Relaxed structures from a DFT study of interstitial F at the ⟨100⟩ edge dislocation in W (Im-3m)

They can include metastable forms and reference structures, such as a clean host or a free molecule. Learned potentials proposed many of the starting structures, and made any amorphous part.

The defect in the perfect supercell (FW252), relaxed in PBEsol with the first 46 atoms held:
253
Lattice="22.0824 0 0 11.0412 20.0759 0 0 0 8.9226" pbc="T T T"
W 9.464 0 0
W 9.464 4.461 0
W 7.887 6.692 0
W 11.041 6.692 0
W 6.309 8.923 0
W 9.464 8.923 0
W 12.619 8.923 0
W 17.35 11.153 0
W 20.505 11.153 0
W 23.66 11.153 0
W 18.928 13.384 0
W 22.082 13.384 0
W 20.505 15.615 0
W 9.464 2.231 2.231
W 9.464 6.692 2.231
W 7.887 8.923 2.231
W 11.041 8.923 2.231
W 15.773 11.153 2.231
W 18.928 11.153 2.231
W 22.082 11.153 2.231
W 25.237 11.153 2.231
W 20.505 13.384 2.231
W 20.505 17.845 2.231
W 9.464 0 4.461
W 9.464 4.461 4.461
W 7.887 6.692 4.461
W 11.041 6.692 4.461
W 6.309 8.923 4.461
W 9.464 8.923 4.461
W 12.619 8.923 4.461
W 17.35 11.153 4.461
W 20.505 11.153 4.461
W 23.66 11.153 4.461
W 18.928 13.384 4.461
W 22.082 13.384 4.461
W 20.505 15.615 4.461
W 9.464 2.231 6.692
W 9.464 6.692 6.692
W 7.887 8.923 6.692
W 11.041 8.923 6.692
W 15.773 11.153 6.692
W 18.928 11.153 6.692
W 22.082 11.153 6.692
W 25.237 11.153 6.692
W 20.505 13.384 6.692
W 20.505 17.845 6.692
W 11.039 2.233 0
W 12.616 4.465 -0.001
W 18.912 4.509 0.001
W 22.098 4.508 0
W 4.738 6.694 -0.001
W 15.771 8.927 0
W 18.925 8.931 0
W 22.085 8.931 0
W 25.24 8.925 -0.001
W 7.887 11.15 0
W 11.042 11.149 -0.001
W 14.196 11.152 0
W 26.814 11.152 0
W 9.463 13.377 -0.001
W 12.62 13.377 -0.001
W 15.776 13.38 -0.001
W 25.234 13.38 0
W 11.045 15.6 0
W 14.208 15.597 0
W 17.356 15.611 0
W 23.652 15.611 0.001
W 26.801 15.595 0
W 29.968 15.599 0.001
W 12.655 17.811 0.003
W 15.785 17.838 0
W 18.931 17.843 0
W 22.079 17.843 0
W 25.225 17.837 0.001
W 28.352 17.808 0.006
W 31.542 17.797 0.014
W 14.245 20.073 -0.001
W 26.763 20.071 0.002
W 20.512 2.461 0.075
W 11.264 20.007 0.06
W 29.735 19.998 0.063
W 7.89 0 2.231
W 11.038 0 2.232
W 14.182 -0.002 2.236
W 3.168 2.236 2.229
W 6.314 2.232 2.23
W 12.614 2.233 2.231
W 15.759 2.236 2.229
W 18.916 2.231 2.23
W 22.095 2.235 2.232
W 4.738 4.467 2.23
W 7.888 4.463 2.23
W 11.04 4.463 2.231
W 14.191 4.466 2.23
W 17.344 4.47 2.231
W 23.667 4.471 2.231
W 6.312 6.694 2.231
W 12.616 6.694 2.231
W 15.768 6.697 2.231
W 18.924 6.705 2.23
W 22.087 6.704 2.229
W 25.243 6.698 2.231
W 14.194 8.924 2.231
W 17.348 8.927 2.232
W 20.505 8.928 2.231
W 23.663 8.928 2.233
W 26.816 8.924 2.23
W 6.309 11.15 2.231
W 9.464 11.151 2.23
W 12.619 11.151 2.23
W 7.884 13.376 2.231
W 11.044 13.376 2.231
W 14.198 13.378 2.232
W 17.352 13.382 2.23
W 23.657 13.381 2.231
W 26.811 13.378 2.233
W 9.464 15.597 2.231
W 12.626 15.602 2.232
W 15.781 15.607 2.232
W 18.93 15.613 2.231
W 22.08 15.613 2.231
W 25.228 15.606 2.232
W 28.383 15.601 2.231
W 11.048 17.825 2.236
W 14.217 17.829 2.236
W 17.358 17.842 2.232
W 23.652 17.842 2.231
W 26.792 17.83 2.237
W 29.96 17.823 2.238
W 12.664 20.067 2.24
W 15.787 20.074 2.234
W 28.345 20.066 2.245
W 31.549 20.054 2.247
W 20.505 4.499 2.252
W 20.506 2.252 4.444
W 31.546 17.806 4.432
W 11.058 20.068 4.423
W 29.951 20.066 4.424
W 3.168 -0.002 4.468
W 6.316 0 4.462
W 12.611 0 4.461
W 15.758 -0.002 4.469
W 1.59 2.234 4.452
W 4.74 2.233 4.461
W 7.889 2.231 4.461
W 11.039 2.231 4.462
W 14.189 2.234 4.461
W 17.34 2.236 4.455
W 3.161 4.465 4.46
W 6.313 4.463 4.461
W 12.616 4.463 4.461
W 15.769 4.466 4.461
W 18.926 4.472 4.456
W 22.085 4.473 4.457
W 4.736 6.694 4.46
W 14.193 6.694 4.461
W 17.347 6.698 4.46
W 20.505 6.706 4.464
W 23.664 6.698 4.46
W 15.771 8.925 4.461
W 18.926 8.928 4.46
W 22.084 8.928 4.46
W 25.239 8.925 4.461
W 7.887 11.151 4.462
W 11.042 11.15 4.461
W 14.196 11.151 4.462
W 26.815 11.151 4.462
W 9.463 13.376 4.46
W 12.621 13.378 4.462
W 15.776 13.38 4.461
W 25.234 13.38 4.462
W 28.388 13.377 4.462
W 11.046 15.601 4.462
W 14.203 15.607 4.463
W 17.354 15.611 4.462
W 23.655 15.611 4.462
W 26.807 15.607 4.463
W 29.964 15.601 4.462
W 12.629 17.834 4.461
W 15.783 17.841 4.463
W 18.931 17.844 4.462
W 22.079 17.844 4.462
W 25.226 17.84 4.463
W 28.38 17.833 4.462
W 31.546 19.993 6.459
W 1.59 -0.001 6.68
W 4.742 -0.001 6.689
W 7.89 -0.001 6.691
W 11.04 0 6.693
W 14.186 -0.001 6.691
W 3.168 2.234 6.692
W 6.315 2.233 6.692
W 12.612 2.232 6.692
W 15.76 2.233 6.693
W 18.91 2.262 6.659
W 22.102 2.262 6.661
W 4.737 4.465 6.69
W 7.888 4.463 6.691
W 11.04 4.463 6.692
W 14.192 4.465 6.691
W 17.343 4.471 6.686
W 20.506 4.483 6.676
W 23.669 4.471 6.684
W 6.312 6.694 6.691
W 12.617 6.694 6.691
W 15.769 6.697 6.691
W 18.924 6.704 6.689
W 22.087 6.703 6.689
W 25.242 6.697 6.69
W 14.194 8.924 6.691
W 17.349 8.927 6.689
W 20.506 8.928 6.692
W 23.662 8.927 6.69
W 26.816 8.924 6.692
W 6.309 11.151 6.691
W 9.464 11.151 6.692
W 12.619 11.151 6.692
W 7.885 13.377 6.692
W 11.042 13.378 6.692
W 14.197 13.378 6.69
W 17.352 13.381 6.692
W 23.657 13.382 6.692
W 26.811 13.377 6.69
W 9.464 15.604 6.685
W 12.625 15.606 6.693
W 15.779 15.609 6.692
W 18.93 15.612 6.692
W 22.079 15.612 6.692
W 25.23 15.608 6.692
W 28.385 15.605 6.694
W 11.051 17.83 6.692
W 14.208 17.838 6.69
W 17.356 17.843 6.691
W 23.654 17.842 6.692
W 26.802 17.838 6.691
W 29.958 17.829 6.692
W 28.379 20.074 6.68
F 20.495 0.55 8.367
W 6.322 0 8.921
W 12.605 0 8.922
W 1.591 2.245 8.917
W 4.741 2.234 8.92
W 7.889 2.232 8.921
W 14.187 2.234 8.922
W 17.342 2.246 8.918
W 3.159 4.468 8.92
W 6.313 4.464 8.922
W 15.77 4.469 8.921
W 14.191 6.694 8.922
W 17.339 6.708 8.92
W 20.506 6.716 8.921
W 23.672 6.71 8.92
W 28.389 13.377 8.922

The defect in the perfect supercell (FW252), relaxed in PBEsol with the first 36 atoms held:
253
Lattice="22.0824 0 0 11.0412 20.0759 0 0 0 8.9226" pbc="T T T"
W 9.464 4.461 0
W 7.887 6.692 0
W 11.041 6.692 0
W 25.237 8.923 0
W 17.35 11.153 0
W 20.505 11.153 0
W 23.66 11.153 0
W 18.928 13.384 0
W 20.505 15.615 0
W 9.464 2.231 2.231
W 7.887 4.461 2.231
W 6.309 6.692 2.231
W 9.464 6.692 2.231
W 14.196 8.923 2.231
W 26.814 8.923 2.231
W 18.928 11.153 2.231
W 22.082 11.153 2.231
W 20.505 13.384 2.231
W 9.464 4.461 4.461
W 7.887 6.692 4.461
W 11.041 6.692 4.461
W 25.237 8.923 4.461
W 17.35 11.153 4.461
W 20.505 11.153 4.461
W 23.66 11.153 4.461
W 18.928 13.384 4.461
W 20.505 15.615 4.461
W 9.464 2.231 6.692
W 7.887 4.461 6.692
W 6.309 6.692 6.692
W 9.464 6.692 6.692
W 14.196 8.923 6.692
W 26.814 8.923 6.692
W 18.928 11.153 6.692
W 22.082 11.153 6.692
W 20.505 13.384 6.692
W 9.463 0 0
W 12.605 0 -0.001
W 15.723 0.003 0.002
W 4.742 2.237 0
W 7.89 2.232 0
W 11.038 2.232 0.001
W 14.184 2.238 0.001
W 1.616 2.265 0.002
W 17.313 2.266 0.005
W 20.506 2.277 0.014
W 3.167 4.479 0
W 6.315 4.464 -0.001
W 12.613 4.464 0
W 15.761 4.479 0
W 18.923 4.475 0.001
W 22.083 4.475 0
W 4.734 6.694 -0.001
W 14.193 6.696 0
W 17.349 6.699 -0.001
W 23.661 6.698 -0.001
W 6.309 8.921 0
W 12.618 8.921 -0.001
W 15.773 8.924 0
W 18.927 8.926 -0.001
W 22.082 8.926 0
W 14.197 11.148 -0.001
W 26.811 11.149 -0.001
W 22.081 13.383 0
W 23.657 15.61 0
W 29.953 15.566 0
W 22.08 17.842 0
W 0.226 0.074 0.06
W 18.7 0.07 0.064
W 31.541 17.614 0.077
W 1.623 0.009 2.241
W 4.745 0.001 2.233
W 7.889 -0.001 2.231
W 11.038 0 2.232
W 14.182 0.001 2.235
W 17.304 0.008 2.242
W 20.505 0.022 2.246
W 3.176 2.245 2.236
W 6.316 2.233 2.231
W 12.611 2.233 2.232
W 15.752 2.245 2.237
W 18.919 2.25 2.237
W 22.09 2.251 2.236
W 4.739 4.469 2.231
W 11.038 4.463 2.231
W 14.187 4.468 2.232
W 17.342 4.474 2.231
W 20.503 4.478 2.23
W 23.666 4.472 2.23
W 12.617 6.693 2.231
W 15.771 6.698 2.232
W 18.925 6.699 2.231
W 22.084 6.699 2.231
W 25.239 6.698 2.232
W 7.886 8.918 2.231
W 11.041 8.919 2.23
W 17.35 8.925 2.23
W 20.505 8.925 2.23
W 23.66 8.924 2.231
W 6.307 11.146 2.232
W 9.464 11.144 2.23
W 12.621 11.146 2.231
W 15.774 11.152 2.23
W 25.235 11.152 2.23
W 7.881 13.37 2.228
W 11.045 13.369 2.228
W 14.2 13.378 2.23
W 17.353 13.382 2.231
W 23.656 13.381 2.231
W 26.809 13.378 2.23
W 12.624 15.604 2.23
W 15.777 15.608 2.229
W 18.929 15.613 2.23
W 22.08 15.613 2.231
W 25.231 15.609 2.23
W 28.384 15.604 2.232
W 11.051 17.842 2.228
W 14.208 17.838 2.228
W 17.355 17.843 2.23
W 20.505 17.844 2.23
W 23.654 17.843 2.231
W 26.8 17.839 2.229
W 29.955 17.841 2.231
W 9.463 15.574 2.252
W 0.017 0.008 4.422
W 18.91 0.006 4.423
W 20.505 2.269 4.431
W 31.546 17.822 4.444
W 3.168 0 4.467
W 6.316 -0.001 4.461
W 9.463 -0.001 4.462
W 12.611 0 4.461
W 15.758 0.002 4.469
W 1.588 2.241 4.459
W 4.742 2.234 4.462
W 7.889 2.231 4.462
W 11.038 2.232 4.462
W 14.185 2.235 4.463
W 17.339 2.242 4.462
W 3.16 4.467 4.462
W 6.313 4.464 4.462
W 12.615 4.464 4.462
W 15.766 4.468 4.463
W 18.923 4.474 4.462
W 22.086 4.473 4.462
W 4.734 6.694 4.461
W 14.193 6.694 4.461
W 17.348 6.698 4.463
W 20.505 6.699 4.461
W 23.663 6.698 4.462
W 6.308 8.92 4.461
W 9.464 8.919 4.461
W 12.62 8.92 4.461
W 15.773 8.924 4.461
W 18.927 8.926 4.461
W 22.083 8.925 4.461
W 7.885 11.145 4.459
W 11.043 11.145 4.46
W 26.813 11.149 4.461
W 14.198 11.15 4.461
W 9.464 13.367 4.463
W 12.621 13.376 4.459
W 15.776 13.382 4.46
W 22.081 13.383 4.461
W 25.233 13.381 4.46
W 28.387 13.376 4.459
W 11.043 15.602 4.455
W 14.201 15.61 4.459
W 17.353 15.612 4.46
W 23.656 15.612 4.461
W 26.808 15.609 4.46
W 29.967 15.601 4.455
W 12.629 17.84 4.452
W 15.78 17.842 4.46
W 18.929 17.844 4.461
W 22.08 17.844 4.461
W 25.229 17.841 4.462
W 28.38 17.838 4.453
W 20.506 0.084 6.457
W 1.59 0 6.678
W 4.742 0 6.688
W 7.889 -0.001 6.691
W 11.039 -0.001 6.693
W 14.186 0 6.691
W 17.339 -0.001 6.681
W 3.167 2.237 6.689
W 6.315 2.232 6.691
W 12.613 2.232 6.692
W 15.761 2.237 6.691
W 18.918 2.244 6.692
W 22.093 2.246 6.691
W 4.737 4.466 6.691
W 11.038 4.463 6.692
W 14.189 4.467 6.692
W 17.344 4.469 6.693
W 20.504 4.471 6.685
W 23.665 4.469 6.693
W 12.617 6.693 6.693
W 15.771 6.698 6.69
W 18.926 6.698 6.692
W 22.084 6.698 6.692
W 25.238 6.697 6.69
W 7.886 8.918 6.691
W 11.041 8.919 6.69
W 17.35 8.925 6.692
W 20.505 8.925 6.692
W 23.659 8.925 6.692
W 6.307 11.146 6.689
W 9.463 11.144 6.691
W 12.62 11.148 6.689
W 15.775 11.151 6.692
W 25.235 11.151 6.691
W 7.882 13.37 6.689
W 11.045 13.37 6.687
W 14.199 13.378 6.69
W 17.352 13.382 6.691
W 23.657 13.382 6.691
W 26.809 13.378 6.69
W 9.463 15.59 6.676
W 12.625 15.604 6.684
W 15.776 15.61 6.69
W 18.928 15.613 6.691
W 22.081 15.613 6.691
W 25.232 15.61 6.69
W 28.383 15.603 6.684
W 11.059 17.812 6.659
W 14.208 17.841 6.692
W 17.355 17.842 6.691
W 20.505 17.843 6.692
W 23.654 17.843 6.692
W 26.801 17.842 6.693
W 29.949 17.81 6.659
F 31.544 19.523 8.363
W 3.204 0.003 8.921
W 6.322 -0.001 8.921
W 20.505 6.698 8.922
W 9.464 8.918 8.922
W 7.884 11.142 8.922
W 11.044 11.142 8.922
W 9.463 13.358 8.92
W 12.63 13.366 8.92
W 15.778 13.381 8.921
W 25.231 13.381 8.922
W 28.38 13.364 8.92
W 11.056 15.565 8.921
W 14.199 15.606 8.92
W 17.352 15.611 8.921
W 26.811 15.606 8.921
W 12.626 17.83 8.915
W 15.781 17.84 8.92
W 18.93 17.843 8.921
W 25.227 17.841 8.922
W 28.378 17.828 8.917
